Relaxed structures: I41/a SrAu2O4(110) on I-42d CuGaSe2(110)

2 cells of SrAu2O4(110) on 2 of CuGaSe2(110), with [1-11] along [1-11]; the film is strained by +1.5% and −3.4% in the plane and +1.1% along its normal. The learned potential PET-MAD placed the film on the substrate, for up to three pairs of terminations. DFT then relaxed up to 6 Å on each side of the interface, with the rest of the substrate held and the rest of the film rigid, and the same atoms of each slab alone.

The interface (36 Au, 24 Cu, 24 Ga, 72 O, 48 Se and 18 Sr atoms), relaxed in r2SCAN+rVV10:
222
Lattice="6.7912 0 0 2.4254 12.8617 0 0 0 57.6" pbc="T T F"
Se 3.39 2.473 6.911
Se 7.999 8.904 6.911
Se 5.645 5.7 7.253
Se 3.462 12.131 7.253
Ga 3.076 0.388 7.832
Ga 7.685 6.819 7.832
Cu 5.298 3.41 7.857
Cu 3.115 9.841 7.857
Cu 2.5 3.028 9.053
Cu 7.108 9.459 9.053
Ga 6.724 0.004 9.251
Se 6.889 2.422 9.266
Se 2.306 5.522 9.261
Ga 4.541 6.434 9.251
Se 4.706 8.853 9.266
Se 6.915 11.953 9.261
Se 3.437 2.401 11.197
Ga 5.724 3.226 11.221
Se 5.72 5.647 11.241
Cu 7.997 6.423 11.207
Se 8.046 8.832 11.197
Ga 3.541 9.657 11.221
Se 3.537 12.078 11.241
Cu 5.814 12.854 11.207
Cu 0 0 13.2
Se 6.813 2.399 13.215
Ga 2.304 3.215 13.2
Se 2.343 5.639 13.185
Cu 4.608 6.431 13.2
Se 4.63 8.83 13.215
Ga 6.912 9.646 13.2
Se 6.952 12.07 13.185
Ga 3.396 0 15.178
Se 3.435 2.424 15.193
Cu 5.7 3.215 15.178
Se 5.721 5.615 15.162
Ga 1.213 6.431 15.178
Se 8.043 8.855 15.193
Cu 3.517 9.646 15.178
Se 3.538 12.045 15.162
Se 6.831 2.424 17.14
Se 4.647 8.855 17.14
Ga 0 0 17.156
Cu 2.304 3.215 17.156
Se 2.326 5.615 17.171
Ga 4.608 6.431 17.156
Cu 6.912 9.646 17.156
Se 6.934 12.045 17.171
Cu 3.396 0 19.134
Se 3.417 2.399 19.118
Ga 5.7 3.215 19.134
Se 5.739 5.639 19.149
Cu 1.213 6.431 19.134
Se 8.025 8.83 19.118
Ga 3.517 9.646 19.134
Se 3.556 12.07 19.149
Cu 0 0 21.111
Se 6.813 2.399 21.127
Ga 2.304 3.215 21.111
Se 2.343 5.639 21.096
Cu 4.608 6.431 21.111
Se 4.63 8.83 21.127
Ga 6.912 9.646 21.111
Se 6.952 12.07 21.096
Ga 3.396 0 23.089
Se 3.435 2.424 23.105
Cu 5.7 3.215 23.089
Se 5.721 5.615 23.074
Ga 1.213 6.431 23.089
Se 8.043 8.855 23.105
Cu 3.517 9.646 23.089
Se 3.538 12.045 23.074
Se 6.831 2.425 25.048
Se 4.655 8.813 25.021
Se 6.985 12.038 25.034
Se 2.294 5.615 25.067
Ga 4.595 6.409 25.08
Cu 6.96 9.597 25.116
Ga 2.478 12.851 25.084
Cu 2.33 3.195 25.175
Se 3.877 11.856 26.839
Cu 7.844 6.628 26.861
Cu 3.535 0.203 26.973
Ga 5.598 3.28 26.971
Ga 3.363 9.397 26.997
Se 5.643 5.677 27.119
Se 7.844 9.006 27.2
Se 3.331 2.546 27.29
Cu 0.276 0.317 28.256
Se 7.36 12.173 28.629
Se 6.923 2.529 28.912
Se 1.973 5.882 28.907
Se 4.098 8.484 29.164
Ga 2.478 3.687 29.587
Cu 4.231 6.109 29.741
Au 5.346 1.174 30.262
O 4.08 4.281 30.456
Au 5.991 8.76 30.629
Ga 6.174 11.288 30.562
O 4.404 11.311 31.023
O 3.994 0.159 31.349
O 5.043 6.813 31.255
O 1.952 3.134 31.445
Sr 1.35 0.605 31.749
Sr 2.391 7.175 31.745
O 6.08 2.053 32.039
O 2.887 9.472 32.105
O 7.205 8.571 32.254
Au 3.673 3.723 32.38
Au 6.985 3.794 32.399
Au 4.558 10.261 32.746
Au 8.014 10.319 32.723
O 1.058 5.505 33.042
O 8.93 12.042 33.19
O 5.329 4.376 33.306
O 6.288 11.071 33.436
Sr 5.792 6.97 33.647
Sr 4.599 0.661 33.766
O 3.228 6.892 34.048
O 1.986 0.5 34.065
O 3.325 2.876 34.196
O 4.596 9.165 34.417
Au 1.467 2.288 34.783
Au 2.096 5.436 34.792
Au 3.273 11.899 34.849
Au 2.711 8.646 34.884
O 6.412 1.717 35.324
O 7.614 8.104 35.308
O 0.961 4.02 35.597
O 2.194 10.421 35.654
Sr 5.163 3.86 35.941
Sr 6.374 10.261 35.944
O 5.755 6.361 36.207
O 6.968 12.791 36.207
O 3.178 5.355 36.487
O 4.391 11.786 36.487
Au 2.85 0.64 37.021
Au 6.244 0.641 37.022
Au 4.063 7.071 37.021
Au 7.457 7.072 37.022
O 3.734 2.358 37.556
O 4.947 8.789 37.556
O 1.157 1.356 37.831
O 2.37 7.787 37.831
Sr 1.756 3.861 38.118
Sr 2.969 10.292 38.118
O 5.94 3.715 38.393
O 7.153 10.145 38.393
O 7.327 6.017 38.735
O 8.54 12.447 38.735
Au 4.853 2.249 39.228
Au 5.456 5.465 39.232
Au 6.066 8.68 39.228
Au 6.669 11.896 39.232
O 3.586 4.915 39.725
O 4.799 11.346 39.725
O 3.761 0.789 40.064
O 4.974 7.22 40.064
Sr 1.154 0.641 40.341
Sr 2.367 7.072 40.341
O 1.753 3.145 40.622
O 2.966 9.576 40.622
O 5.968 2.139 40.902
O 7.18 8.57 40.902
Au 3.455 3.856 41.437
Au 6.852 3.856 41.437
Au 4.668 10.287 41.437
Au 8.065 10.286 41.437
O 7.736 5.574 41.972
O 8.949 12.005 41.972
O 5.159 4.571 42.246
O 6.372 11.002 42.246
Sr 4.546 0.646 42.533
Sr 5.758 7.077 42.533
O 1.938 0.499 42.808
O 3.151 6.93 42.808
O 3.325 2.801 43.15
O 4.538 9.232 43.15
Au 1.454 2.249 43.647
Au 2.064 5.465 43.643
Au 2.667 8.68 43.647
Au 3.277 11.896 43.643
O 6.375 1.7 44.14
O 7.588 8.13 44.14
O 0.972 4.005 44.479
O 2.185 10.435 44.479
Sr 5.144 3.865 44.791
Sr 6.357 10.296 44.791
O 5.736 6.396 45.036
O 6.949 12.827 45.036
O 3.171 5.372 45.295
O 4.384 11.803 45.295
Au 2.82 0.667 45.85
Au 6.227 0.665 45.873
Au 4.032 7.098 45.85
Au 7.439 7.095 45.873
O 3.674 2.394 46.382
O 4.887 8.825 46.382
O 1.134 1.371 46.682
O 2.347 7.802 46.682
Sr 1.747 3.918 46.957
Sr 2.959 10.349 46.957
O 5.898 3.763 47.214
O 7.111 10.194 47.214
O 7.29 6.066 47.579
O 8.503 12.497 47.579
Au 5.376 5.517 48.033
Au 6.589 11.948 48.033
Au 4.8 2.316 48.05
Au 6.013 8.747 48.05
O 3.527 4.922 48.332
O 4.739 11.353 48.332
O 3.661 0.865 48.804
O 4.874 7.296 48.804
Sr 1.142 0.407 49.234
Sr 2.354 6.838 49.234
O 6.075 2.198 49.56
O 7.287 8.629 49.56
Au 7.095 3.742 50.079
Au 8.308 10.173 50.079
O 1.379 5.124 50.675
O 2.592 11.555 50.675

The strained slab of I41/a SrAu2O4(110) alone (36 Au, 72 O and 18 Sr atoms), relaxed in r2SCAN+rVV10:
126
Lattice="6.7912 0 0 2.4254 12.8617 0 0 0 33.6" pbc="T T F"
Au 4.6 2.534 6.849
Au 5.812 8.964 6.849
O 3.876 4.465 6.974
O 5.089 10.896 6.973
O 3.983 0.726 7.219
O 5.196 7.156 7.219
Sr 1.531 0.448 7.639
Sr 2.744 6.879 7.639
O 6.181 1.984 8.015
O 7.393 8.415 8.015
O 1.85 2.964 8.06
O 3.063 9.395 8.06
Au 6.923 3.744 8.671
Au 8.136 10.175 8.67
Au 3.491 3.813 8.85
Au 4.705 10.244 8.85
O 7.805 5.468 9.193
O 9.018 11.899 9.193
O 5.253 4.508 9.529
O 6.466 10.939 9.529
Sr 4.644 0.573 9.747
Sr 5.857 7.004 9.747
O 1.967 0.459 10.089
O 3.179 6.89 10.089
O 3.358 2.769 10.566
O 4.571 9.2 10.566
Au 2.079 5.422 10.911
Au 3.292 11.853 10.911
Au 1.477 2.209 10.953
Au 2.689 8.64 10.953
O 6.385 1.663 11.392
O 7.598 8.094 11.392
O 0.987 3.971 11.753
O 2.2 10.402 11.753
Sr 5.175 3.837 12.05
Sr 6.387 10.268 12.05
O 5.751 6.358 12.305
O 6.963 12.788 12.305
O 3.174 5.351 12.585
O 4.386 11.782 12.585
Au 2.846 0.637 13.12
Au 6.24 0.638 13.12
Au 4.058 7.068 13.12
Au 7.452 7.069 13.12
O 3.73 2.355 13.655
O 4.942 8.786 13.655
O 1.153 1.353 13.93
O 2.365 7.784 13.93
Sr 1.752 3.858 14.216
Sr 2.965 10.289 14.216
O 5.936 3.712 14.491
O 7.148 10.142 14.491
O 7.322 6.014 14.833
O 8.535 12.444 14.833
Au 4.848 2.246 15.326
Au 5.452 5.462 15.33
Au 6.061 8.677 15.326
Au 6.664 11.893 15.33
O 3.581 4.912 15.824
O 4.794 11.343 15.824
O 3.757 0.786 16.163
O 4.969 7.217 16.163
Sr 1.149 0.638 16.439
Sr 2.362 7.069 16.439
O 1.749 3.142 16.72
O 2.962 9.573 16.72
O 5.963 2.136 17.001
O 7.176 8.567 17.001
Au 3.45 3.853 17.535
Au 6.848 3.852 17.535
Au 4.663 10.284 17.535
Au 8.06 10.283 17.535
O 7.732 5.571 18.07
O 8.944 12.001 18.07
O 5.155 4.568 18.345
O 6.367 10.999 18.345
Sr 4.541 0.643 18.631
Sr 5.754 7.074 18.631
O 1.934 0.496 18.906
O 3.146 6.927 18.906
O 3.32 2.798 19.248
O 4.533 9.229 19.248
Au 1.45 2.246 19.745
Au 2.059 5.462 19.742
Au 2.662 8.677 19.745
Au 3.272 11.893 19.742
O 6.371 1.696 20.239
O 7.583 8.127 20.239
O 0.967 4.002 20.578
O 2.18 10.432 20.578
Sr 5.139 3.862 20.889
Sr 6.352 10.293 20.889
O 5.732 6.393 21.134
O 6.944 12.824 21.134
O 3.167 5.369 21.393
O 4.379 11.8 21.393
Au 2.815 0.664 21.949
Au 4.028 7.095 21.949
Au 6.222 0.661 21.971
Au 7.435 7.092 21.971
O 3.67 2.391 22.48
O 4.882 8.822 22.48
O 1.13 1.368 22.78
O 2.342 7.799 22.78
Sr 1.742 3.915 23.055
Sr 2.955 10.345 23.055
O 5.894 3.76 23.313
O 7.107 10.191 23.313
O 7.285 6.063 23.677
O 8.498 12.494 23.677
Au 4.796 2.313 24.148
Au 5.372 5.514 24.132
Au 6.008 8.744 24.148
Au 6.584 11.945 24.132
O 3.522 4.919 24.43
O 4.735 11.35 24.43
O 3.657 0.862 24.902
O 4.869 7.293 24.902
Sr 1.137 0.404 25.332
Sr 2.35 6.835 25.332
O 6.07 2.195 25.658
O 7.283 8.625 25.658
Au 7.091 3.739 26.177
Au 8.303 10.17 26.177
O 1.374 5.121 26.773
O 2.587 11.552 26.773
